Relaxed structures from a DFT study of CHCCHCHCHC adsorbed on Cu(111)

They can include metastable forms and reference structures, such as a clean host or a free molecule. Learned potentials proposed many of the starting structures, and made any amorphous part.

A slab (C6Cu64H4), relaxed in rev-vdW-DF2 with the first 32 atoms held:
74
Lattice="10.2041 0 0 -5.102 8.837 0 0 0 25" pbc="T T F"
Cu 1.276 0.736 6
Cu 3.826 0.736 6
Cu 6.378 0.736 6
Cu 8.929 0.736 6
Cu 0 2.946 6
Cu 2.551 2.946 6
Cu 5.102 2.946 6
Cu 7.653 2.946 6
Cu -1.276 5.155 6
Cu 1.275 5.155 6
Cu 3.826 5.155 6
Cu 6.378 5.155 6
Cu -2.551 7.364 6
Cu 0 7.364 6
Cu 2.551 7.364 6
Cu 5.102 7.364 6
Cu 0 0 8.083
Cu 2.551 0 8.083
Cu 5.102 0 8.083
Cu 7.653 0 8.083
Cu -1.276 2.209 8.083
Cu 1.275 2.209 8.083
Cu 3.826 2.209 8.083
Cu 6.378 2.209 8.083
Cu -2.551 4.418 8.083
Cu 0 4.418 8.083
Cu 2.551 4.418 8.083
Cu 5.102 4.418 8.083
Cu -3.827 6.628 8.083
Cu -1.276 6.628 8.083
Cu 1.276 6.628 8.083
Cu 3.826 6.628 8.083
Cu 5.072 1.489 10.134
Cu 7.623 1.485 10.146
Cu -1.291 3.687 10.143
Cu -0.013 5.901 10.143
Cu 5.082 5.901 10.136
Cu -3.846 8.111 10.136
Cu 1.25 8.119 10.146
Cu 3.811 8.109 10.133
Cu -0.028 1.499 10.163
Cu 2.526 1.508 10.172
Cu 1.252 3.695 10.191
Cu 3.783 3.685 10.173
Cu 6.333 3.691 10.161
Cu -2.545 5.886 10.152
Cu 2.513 5.9 10.164
Cu -1.306 8.132 10.16
Cu 1.215 0.707 12.18
Cu 8.864 0.717 12.204
Cu 6.341 0.755 12.212
Cu 7.583 2.949 12.191
Cu -1.279 5.155 12.249
Cu 3.82 5.219 12.18
Cu 6.357 5.182 12.192
Cu -2.586 7.365 12.191
Cu -0.039 7.42 12.19
Cu 2.534 7.426 12.204
Cu 5.077 7.377 12.212
Cu 3.784 0.73 12.27
Cu -0.13 2.857 12.293
Cu 5.082 2.981 12.276
Cu 1.285 5.308 12.294
Cu 2.415 3.022 12.391
C 3.81 2.211 13.515
C -0.016 4.426 13.632
C 1.186 3.724 13.862
H -0.573 4.748 14.529
C 3.757 2.232 14.884
C 1.606 3.473 15.206
H 4.58 1.754 15.432
C 2.728 2.821 15.665
H 0.929 3.861 15.979
H 2.845 2.747 16.749

A slab (C6Cu64H4), relaxed in rev-vdW-DF2 with the first 32 atoms held:
74
Lattice="10.2041 0 0 -5.102 8.837 0 0 0 25" pbc="T T F"
Cu 1.276 0.736 6
Cu 3.826 0.736 6
Cu 6.378 0.736 6
Cu 8.929 0.736 6
Cu 0 2.946 6
Cu 2.551 2.946 6
Cu 5.102 2.946 6
Cu 7.653 2.946 6
Cu -1.276 5.155 6
Cu 1.275 5.155 6
Cu 3.826 5.155 6
Cu 6.378 5.155 6
Cu -2.551 7.364 6
Cu 0 7.364 6
Cu 2.551 7.364 6
Cu 5.102 7.364 6
Cu 0 0 8.083
Cu 2.551 0 8.083
Cu 5.102 0 8.083
Cu 7.653 0 8.083
Cu -1.276 2.209 8.083
Cu 1.275 2.209 8.083
Cu 3.826 2.209 8.083
Cu 6.378 2.209 8.083
Cu -2.551 4.418 8.083
Cu 0 4.418 8.083
Cu 2.551 4.418 8.083
Cu 5.102 4.418 8.083
Cu -3.827 6.628 8.083
Cu -1.276 6.628 8.083
Cu 1.276 6.628 8.083
Cu 3.826 6.628 8.083
Cu 7.623 1.487 10.144
Cu -1.306 3.694 10.147
Cu 6.349 3.697 10.142
Cu -2.583 5.929 10.128
Cu -3.858 8.131 10.143
Cu -1.307 8.133 10.142
Cu -0.014 1.48 10.155
Cu 2.521 1.522 10.153
Cu 5.056 1.478 10.156
Cu 1.262 3.7 10.195
Cu 3.788 3.703 10.186
Cu -0.022 5.889 10.162
Cu 2.527 5.875 10.165
Cu 5.067 5.895 10.16
Cu 1.264 8.093 10.157
Cu 3.785 8.102 10.163
Cu 6.352 0.733 12.192
Cu 8.869 0.742 12.192
Cu 7.613 2.948 12.224
Cu -0.095 2.963 12.19
Cu 5.119 2.966 12.185
Cu -1.362 5.178 12.2
Cu 6.384 5.172 12.197
Cu -2.6 7.38 12.204
Cu -0.075 7.405 12.191
Cu 5.091 7.404 12.184
Cu 1.207 0.749 12.262
Cu 3.801 0.763 12.27
Cu 1.101 5.201 12.317
Cu 3.92 5.201 12.297
Cu 2.517 7.327 12.264
Cu 2.518 3.086 12.4
C 2.488 1.474 13.512
C 2.514 5.871 13.664
C 2.543 4.49 13.889
H 2.517 6.524 14.554
C 2.51 1.501 14.878
C 2.584 3.98 15.23
H 2.468 0.545 15.416
C 2.572 2.682 15.674
H 2.626 4.753 16.01
H 2.599 2.531 16.756
